Relaxed surfaces of Y3Pt2 (R-3)

Miller indices refer to the conventional cell with roughly a = 8.7 Å, c = 16.5 Å. A slab's termination, or an adsorbate's site, needn't be the most stable one. Unless it was free, the lattice is the bulk crystal's, which may come from another functional.

A (10-11) slab with O added as an adsorbate (1 O, 12 Pt and 18 Y atoms, net moment 0.8 μB), relaxed in r2SCAN with the first 15 atoms held:
31
Lattice="7.5002 0 0 -2.4529 7.0878 0 0 0 27.8429" pbc="T T F"
Y 3.809 0.109 6.64
Pt 5.88 2.016 6.613
Y 3.735 3.845 7.095
Y 0.015 0.017 7.798
Y 0.05 3.825 8.14
Pt 2.267 1.762 8.272
Pt 2.387 5.755 8.73
Y 5.084 1.706 9.325
Pt 5.198 4.764 9.495
Y 0.056 6.714 10.295
Pt 0.312 1.703 10.42
Y 2.565 3.519 10.606
Y 3.939 6.572 11.522
Y 6.193 3.593 11.98
Pt 4.099 1.244 12.094
Pt 3.532 3.984 13.241
Y 1.441 1.656 13.348
Y 1.234 5.74 13.805
Y 5.124 1.648 14.749
Pt -0.224 3.551 14.831
Y 5.094 5.601 15.015
Pt 2.441 0.49 15.813
Y 2.468 3.524 16.047
Pt 2.66 6.485 16.548
Pt 5.456 3.376 16.944
Y 0.226 1.164 17.506
Y -0.071 5.333 17.746
Y 3.97 1.437 18.216
Y 3.992 5.176 18.636
O -1.766 6.417 18.62
Pt 1.793 3.258 18.722

A (10-11) slab with CO added as an adsorbate (1 C, 1 O, 12 Pt and 18 Y atoms, net moment 0.4 μB), relaxed in r2SCAN with the first 15 atoms held:
32
Lattice="7.5002 0 0 -2.4529 7.0878 0 0 0 27.8429" pbc="T T F"
Y 3.809 0.109 6.64
Pt 5.88 2.016 6.613
Y 3.735 3.845 7.095
Y 0.015 0.017 7.798
Y 0.05 3.825 8.14
Pt 2.267 1.762 8.272
Pt 2.387 5.755 8.73
Y 5.084 1.706 9.325
Pt 5.198 4.764 9.495
Y 0.056 6.714 10.295
Pt 0.312 1.703 10.42
Y 2.565 3.519 10.606
Y 3.939 6.572 11.522
Y 6.193 3.593 11.98
Pt 4.099 1.244 12.094
Pt 3.561 3.983 13.242
Y 1.432 1.657 13.323
Y 1.236 5.695 13.786
Y 5.136 1.594 14.741
Pt -0.237 3.521 14.836
Y 5.124 5.599 15.066
Pt 2.431 0.502 15.694
Y 2.509 3.512 16.045
Pt 2.582 6.437 16.46
Pt 5.374 3.236 16.936
Y 0.224 1.191 17.569
Y -0.063 5.181 17.698
Y 3.731 1.222 18.31
Y 4.065 5.193 18.622
Pt 1.808 3.335 18.717
O 1.976 0.051 18.903
C -1.662 6.418 18.915

A (10-11) slab with CO added as an adsorbate (1 C, 1 O, 12 Pt and 18 Y atoms, net moment 0.3 μB), relaxed in r2SCAN with the first 15 atoms held:
32
Lattice="7.5002 0 0 -2.4529 7.0878 0 0 0 27.8429" pbc="T T F"
Y 3.809 0.109 6.64
Pt 5.88 2.016 6.613
Y 3.735 3.845 7.095
Y 0.015 0.017 7.798
Y 0.05 3.825 8.14
Pt 2.267 1.762 8.272
Pt 2.387 5.755 8.73
Y 5.084 1.706 9.325
Pt 5.198 4.764 9.495
Y 0.056 6.714 10.295
Pt 0.312 1.703 10.42
Y 2.565 3.519 10.606
Y 3.939 6.572 11.522
Y 6.193 3.593 11.98
Pt 4.099 1.244 12.094
Pt 3.559 3.992 13.248
Y 1.446 1.671 13.348
Y 1.233 5.687 13.791
Y 5.057 1.582 14.749
Pt -0.248 3.494 14.87
Y 5.145 5.609 15.06
Pt 2.419 0.447 15.735
Y 2.556 3.543 16.06
Pt 2.683 6.468 16.573
Pt 5.3 3.228 16.972
Y 0.044 1.349 17.473
Y 0.022 5.122 17.59
Y 3.544 1.123 18.302
Pt 1.887 3.315 18.711
Y 4.232 5.265 18.677
C -1.21 6.577 18.728
O 0.165 0.106 19.312

A (10-11) slab (12 Pt and 18 Y atoms, net moment 1 μB), relaxed in r2SCAN with the first 15 atoms held:
30
Lattice="7.5002 0 0 -2.4529 7.0878 0 0 0 27.8429" pbc="T T F"
Y 3.809 0.109 6.64
Pt 5.88 2.016 6.613
Y 3.735 3.845 7.095
Y 0.015 0.017 7.798
Y 0.05 3.825 8.14
Pt 2.267 1.762 8.272
Pt 2.387 5.755 8.73
Y 5.084 1.706 9.325
Pt 5.198 4.764 9.495
Y 0.056 6.714 10.295
Pt 0.312 1.703 10.42
Y 2.565 3.519 10.606
Y 3.939 6.572 11.522
Y 6.193 3.593 11.98
Pt 4.099 1.244 12.094
Pt 3.54 4.005 13.25
Y 1.453 1.654 13.366
Y 1.25 5.761 13.823
Y 5.069 1.728 14.74
Pt -0.173 3.542 14.926
Y 5.131 5.618 15.051
Pt 2.442 0.478 15.852
Y 2.555 3.541 16.025
Pt 2.796 6.578 16.615
Pt 5.371 3.481 17.078
Y 0.09 1.422 17.203
Y 0.123 5.224 17.553
Y 3.898 1.397 18.253
Pt 1.758 3.225 18.738
Y 3.825 5.137 18.709
